Relaxed surfaces of MgAu5Ba3 (Pmmn)

Miller indices refer to the conventional cell with roughly a = 4.4 Å, b = 4.7 Å, c = 25.4 Å. A slab's termination, or an adsorbate's site, needn't be the most stable one. Unless it was free, the lattice is the bulk crystal's, which may come from another functional.

A (001) slab with AuBaMg beyond the crystal's formula (16 Au, 10 Ba and 4 Mg atoms), relaxed in r2SCAN:
30
Lattice="4.3629 0 0 0 4.6979 0 0 0 55.8345" pbc="T T F"
Ba 3.272 1.174 8.204
Au 1.091 3.523 9.12
Au 1.091 1.174 10.793
Ba 3.272 3.523 12.013
Au 1.091 1.174 13.658
Mg 1.091 3.523 15.19
Mg 3.272 1.174 15.268
Au 3.272 3.523 16.793
Ba 1.091 1.174 18.457
Au 3.272 3.523 19.618
Au 3.272 1.174 21.156
Ba 1.091 3.523 22.519
Au 3.272 1.174 23.942
Au 3.272 3.523 25.711
Ba 1.091 1.174 26.454
Ba 3.272 3.523 29.38
Au 1.091 1.174 30.123
Au 1.091 3.523 31.892
Ba 3.272 1.174 33.315
Au 1.091 3.523 34.679
Au 1.091 1.174 36.217
Ba 3.272 3.523 37.377
Au 1.091 1.174 39.041
Mg 3.272 1.174 40.645
Mg 1.091 3.523 40.566
Au 3.272 3.523 42.176
Ba 1.091 1.174 43.821
Au 3.272 3.523 45.041
Au 3.272 1.174 46.714
Ba 1.091 3.523 47.631

A (001) slab (10 Au, 6 Ba and 2 Mg atoms), relaxed in r2SCAN:
18
Lattice="4.3629 0 0 0 4.6979 0 0 0 38.3042" pbc="T T F"
Ba 3.272 3.523 7.882
Au 1.091 1.174 8.779
Au 1.091 3.523 10.417
Ba 3.272 1.174 11.85
Au 1.091 3.523 13.207
Au 1.091 1.174 14.756
Ba 3.272 3.523 15.909
Au 1.091 1.174 17.581
Mg 1.091 3.523 19.113
Mg 3.272 1.174 19.191
Au 3.272 3.523 20.723
Ba 1.091 1.174 22.395
Au 3.272 3.523 23.548
Au 3.272 1.174 25.097
Ba 1.091 3.523 26.454
Au 3.272 1.174 27.887
Au 3.272 3.523 29.525
Ba 1.091 1.174 30.423

A (001) slab with Au2Ba2Mg2 beyond the crystal's formula (12 Au, 8 Ba and 4 Mg atoms), relaxed in r2SCAN:
24
Lattice="4.3629 0 0 0 4.6979 0 0 0 47.7268" pbc="T T F"
Ba 3.272 3.523 8.199
Au 1.091 1.174 9.542
Mg 1.091 3.523 11.136
Mg 3.272 1.174 11.187
Au 3.272 3.523 12.727
Ba 1.091 1.174 14.416
Au 3.272 3.523 15.557
Au 3.272 1.174 17.101
Ba 1.091 3.523 18.469
Au 3.272 1.174 19.891
Au 3.272 3.523 21.657
Ba 1.091 1.174 22.403
Ba 3.272 3.523 25.324
Au 1.091 1.174 26.07
Au 1.091 3.523 27.835
Ba 3.272 1.174 29.258
Au 1.091 3.523 30.625
Au 1.091 1.174 32.169
Ba 3.272 3.523 33.311
Au 1.091 1.174 35
Mg 1.091 3.523 36.539
Mg 3.272 1.174 36.591
Au 3.272 3.523 38.185
Ba 1.091 1.174 39.528

A (001) slab with Au8Ba6 beyond the crystal's formula (18 Au, 12 Ba and 2 Mg atoms), relaxed in r2SCAN:
32
Lattice="4.3629 0 0 0 4.6979 0 0 0 60.1348" pbc="T T F"
Ba 1.091 1.174 8.071
Au 3.272 3.523 8.965
Au 3.272 1.174 10.603
Ba 1.091 3.523 12.008
Au 3.272 1.174 13.4
Au 3.272 3.523 15.161
Ba 1.091 1.174 15.916
Ba 3.272 3.523 18.824
Au 1.091 1.174 19.568
Au 1.091 3.523 21.334
Ba 3.272 1.174 22.76
Au 1.091 3.523 24.125
Au 1.091 1.174 25.666
Ba 3.272 3.523 26.82
Au 1.091 1.174 28.496
Mg 1.091 3.523 30.029
Mg 3.272 1.174 30.106
Au 3.272 3.523 31.639
Ba 1.091 1.174 33.315
Au 3.272 3.523 34.469
Au 3.272 1.174 36.01
Ba 1.091 3.523 37.374
Au 3.272 1.174 38.801
Au 3.272 3.523 40.567
Ba 1.091 1.174 41.311
Ba 3.272 3.523 44.219
Au 1.091 1.174 44.973
Au 1.091 3.523 46.735
Ba 3.272 1.174 48.126
Au 1.091 3.523 49.532
Au 1.091 1.174 51.169
Ba 3.272 3.523 52.063

A (001) slab with Au4Ba4 beyond the crystal's formula (14 Au, 10 Ba and 2 Mg atoms), relaxed in r2SCAN:
26
Lattice="4.3629 0 0 0 4.6979 0 0 0 52.0271" pbc="T T F"
Ba 1.091 3.523 8.278
Au 3.272 1.174 9.255
Au 3.272 3.523 11.048
Ba 1.091 1.174 11.884
Ba 3.272 3.523 14.783
Au 1.091 1.174 15.502
Au 1.091 3.523 17.279
Ba 3.272 1.174 18.705
Au 1.091 3.523 20.074
Au 1.091 1.174 21.613
Ba 3.272 3.523 22.766
Au 1.091 1.174 24.442
Mg 1.091 3.523 25.974
Mg 3.272 1.174 26.053
Au 3.272 3.523 27.586
Ba 1.091 1.174 29.261
Au 3.272 3.523 30.414
Au 3.272 1.174 31.953
Ba 1.091 3.523 33.322
Au 3.272 1.174 34.748
Au 3.272 3.523 36.525
Ba 1.091 1.174 37.245
Ba 3.272 3.523 40.143
Au 1.091 1.174 40.979
Au 1.091 3.523 42.772
Ba 3.272 1.174 43.75

A (001) slab with Au18Ba12 beyond the crystal's formula (38 Au, 24 Ba and 4 Mg atoms), relaxed in r2SCAN:
66
Lattice="6.4114 0 0 0.4735 6.3938 0 0 0 63.4838" pbc="T T F"
Au 4.809 0 8.188
Ba 1.603 0 9.563
Ba 5.045 3.197 9.563
Au 1.84 3.197 10.538
Au 4.809 0 10.981
Au 0.203 1.677 12.255
Au 3.476 4.717 12.255
Ba 3.336 1.586 13.648
Ba 6.754 4.808 13.648
Au 0.119 1.599 15.054
Au 3.56 4.795 15.054
Au 1.84 3.197 16.84
Au 4.809 0 16.855
Ba 1.603 0 17.571
Ba 5.045 3.197 17.571
Ba 4.809 0 20.483
Ba 1.84 3.197 20.492
Au 1.603 0 21.232
Au 5.045 3.197 21.232
Au 3.326 1.596 23.005
Au 6.764 4.798 23.005
Ba 0.118 1.598 24.436
Ba 3.561 4.795 24.436
Au 3.324 1.599 25.795
Au 0.356 4.795 25.795
Au 1.603 0 27.338
Au 5.045 3.197 27.338
Ba 4.809 0 28.492
Ba 1.84 3.197 28.492
Au 1.603 0 30.167
Au 5.045 3.197 30.168
Mg 3.324 1.599 31.696
Mg 0.355 4.795 31.696
Mg 0.118 1.599 31.787
Mg 3.561 4.795 31.787
Au 4.809 0 33.316
Au 1.84 3.197 33.316
Ba 1.603 0 34.992
Ba 5.045 3.197 34.991
Au 4.809 0 36.146
Au 1.84 3.197 36.146
Au 0.118 1.599 37.689
Au 3.561 4.795 37.689
Ba 3.324 1.598 39.048
Ba 0.355 4.795 39.048
Au 0.121 1.596 40.479
Au 3.558 4.798 40.479
Au 4.809 0 42.251
Au 1.84 3.197 42.251
Ba 1.603 0 43.001
Ba 5.045 3.197 42.992
Ba 4.809 0 45.912
Ba 1.84 3.197 45.912
Au 1.603 0 46.629
Au 5.045 3.197 46.643
Au 3.325 1.599 48.43
Au 0.354 4.795 48.43
Ba 0.13 1.586 49.836
Ba 3.549 4.808 49.836
Au 3.409 1.677 51.229
Au 6.682 4.717 51.229
Au 1.603 0 52.503
Au 5.045 3.197 52.945
Ba 4.809 0 53.921
Ba 1.84 3.197 53.921
Au 1.603 0 55.295
